Relaxed structures: Fm-3m Xe(111) on F-43m ZnS(110)

5 cells of Xe(111) on 4 of ZnS(110), with [1-21] along [1-10]; the film is strained by +1.3% and −0.7% in the plane and +0.0% along its normal. The learned potential PET-MAD placed the film on the substrate, for up to three pairs of terminations. DFT then relaxed up to 6 Å on each side of the interface, with the rest of the substrate held and the rest of the film rigid, and the same atoms of each slab alone.

The interface (S40Xe30Zn40), relaxed in r2SCAN+rVV10:
110
Lattice="-7.595 0 0 -3.7975 -10.7409 0 0 0 51.84" pbc="T T F"
S -7.597 -6.62 6.608
S -3.799 -6.62 6.608
S -7.597 -1.25 6.608
S -3.799 -1.25 6.608
Zn -9.497 -7.673 7.173
Zn -5.699 -7.673 7.173
Zn -5.699 -2.303 7.173
Zn -1.902 -2.303 7.173
Zn -7.593 -5.375 8.548
Zn -3.796 -5.375 8.548
Zn -7.593 -0.004 8.548
Zn -3.796 -0.004 8.548
S -9.493 -9.398 8.649
S -5.695 -9.398 8.649
S -5.695 -4.027 8.649
S -1.898 -4.027 8.649
S -7.594 -6.694 10.506
S -3.796 -6.694 10.506
S -7.594 -1.323 10.506
S -3.796 -1.323 10.506
Zn -9.493 -8.045 10.556
Zn -5.695 -8.045 10.556
Zn -5.695 -2.675 10.556
Zn -1.898 -2.675 10.556
S -9.494 -9.398 12.426
S -5.696 -9.398 12.426
Zn -7.595 -5.37 12.426
Zn -3.798 -5.37 12.426
S -5.696 -4.028 12.426
S -1.899 -4.028 12.426
Zn -3.798 0 12.426
Zn 0 0 12.426
Zn -9.494 -8.056 14.325
Zn -5.696 -8.056 14.325
S -7.595 -6.713 14.325
S -3.798 -6.713 14.325
Zn -5.696 -2.685 14.325
Zn -1.899 -2.685 14.325
S -7.595 -1.343 14.325
S -3.798 -1.343 14.325
S -9.494 -9.398 16.224
S -5.696 -9.398 16.224
Zn -7.595 -5.37 16.224
Zn -3.798 -5.37 16.224
S -5.696 -4.028 16.224
S -1.899 -4.028 16.224
Zn -3.798 0 16.224
Zn 0 0 16.224
Zn -9.494 -8.056 18.122
Zn -5.696 -8.056 18.122
S -7.595 -6.713 18.122
S -3.798 -6.713 18.122
Zn -5.696 -2.685 18.122
Zn -1.899 -2.685 18.122
S -7.595 -1.343 18.122
S -3.798 -1.343 18.122
Zn -7.595 -10.728 20
Zn -3.797 -10.729 20.001
S -9.494 -9.379 20.041
S -5.696 -9.378 20.04
Zn -7.594 -5.357 20
Zn -3.796 -5.359 20.002
S -5.695 -4.008 20.041
S -1.898 -4.007 20.042
S -7.593 -6.716 21.906
S -3.796 -6.711 21.913
S -7.593 -1.345 21.907
S -3.796 -1.344 21.909
Zn -9.494 -8.062 22.007
Zn -5.693 -8.062 22.006
Zn -5.694 -2.692 22.007
Zn -1.898 -2.692 22.007
Zn -7.594 -10.373 23.406
Zn -3.796 -10.378 23.409
Zn -7.593 -5.002 23.399
Zn -3.795 -5.01 23.425
S -9.492 -9.304 23.954
S -5.695 -9.304 23.953
S -5.696 -3.933 23.953
S -1.894 -3.932 23.953
Xe -3.815 -6.739 26.841
Xe -7.602 -0.364 27.132
Xe -3.787 -2.394 27.226
Xe -7.621 -8.867 27.428
Xe -7.582 -4.631 27.379
Xe -10.106 -8.902 30.845
Xe -2.484 -4.609 30.828
Xe -2.474 -0.316 30.85
Xe -6.247 -6.754 30.86
Xe -6.276 -2.45 30.853
Xe -4.975 -8.9 34.404
Xe -8.773 -6.752 34.404
Xe -4.975 -4.604 34.404
Xe -1.178 -2.455 34.404
Xe -4.975 -0.307 34.404
Xe -7.507 -8.9 37.938
Xe -3.709 -6.752 37.938
Xe -7.507 -4.604 37.938
Xe -3.709 -2.455 37.938
Xe -7.507 -0.307 37.938
Xe -10.003 -8.903 41.544
Xe -6.206 -6.755 41.544
Xe -2.408 -4.607 41.544
Xe -6.206 -2.459 41.544
Xe -2.408 -0.311 41.544
Xe -4.949 -8.902 45.154
Xe -8.747 -6.753 45.154
Xe -4.949 -4.605 45.154
Xe -1.152 -2.457 45.154
Xe -4.949 -0.309 45.154

The strained slab of Fm-3m Xe(111) alone (Xe30), relaxed in r2SCAN+rVV10:
30
Lattice="-7.595 0 0 -3.7975 -10.7409 0 0 0 32" pbc="T T F"
Xe -7.574 -8.904 7.039
Xe -3.778 -6.758 7.037
Xe -7.575 -4.609 7.038
Xe -3.779 -2.46 7.03
Xe -7.575 -0.313 7.027
Xe -10.086 -8.902 10.627
Xe -6.29 -6.753 10.632
Xe -2.493 -4.606 10.629
Xe -6.288 -2.455 10.626
Xe -2.491 -0.31 10.628
Xe -4.943 -8.897 14.223
Xe -8.74 -6.749 14.223
Xe -4.943 -4.601 14.223
Xe -1.145 -2.453 14.223
Xe -4.943 -0.304 14.223
Xe -7.475 -8.897 17.757
Xe -3.677 -6.749 17.757
Xe -7.475 -4.601 17.757
Xe -3.677 -2.453 17.757
Xe -7.475 -0.304 17.757
Xe -9.971 -8.901 21.363
Xe -6.173 -6.753 21.363
Xe -2.376 -4.604 21.363
Xe -6.173 -2.456 21.363
Xe -2.376 -0.308 21.363
Xe -4.917 -8.899 24.973
Xe -8.714 -6.751 24.973
Xe -4.917 -4.603 24.973
Xe -1.119 -2.454 24.973
Xe -4.917 -0.306 24.973
